Relaxed crystal structures

Lu3SeS2 (P-3m1), relaxed in r2SCAN:
{"group": "P-3m1", "cell": {"a": 3.854, "c": 9.418}, "sites": [["Lu", "1a", 0, 0, 0], ["Lu", "2d", "1/3", "2/3", 0.314], ["Se", "1b", 0, 0, 0.5], ["S", "2d", "1/3", "2/3", 0.8394]]}

Ce2SeS (P4/mmm), relaxed in r2SCAN:
{"group": "P4/mmm", "cell": {"a": 4.186, "c": 5.93}, "sites": [["Ce", "1a", 0, 0, 0], ["Ce", "1d", 0.5, 0.5, 0.5], ["Se", "1b", 0, 0, 0.5], ["S", "1c", 0.5, 0.5, 0]]}
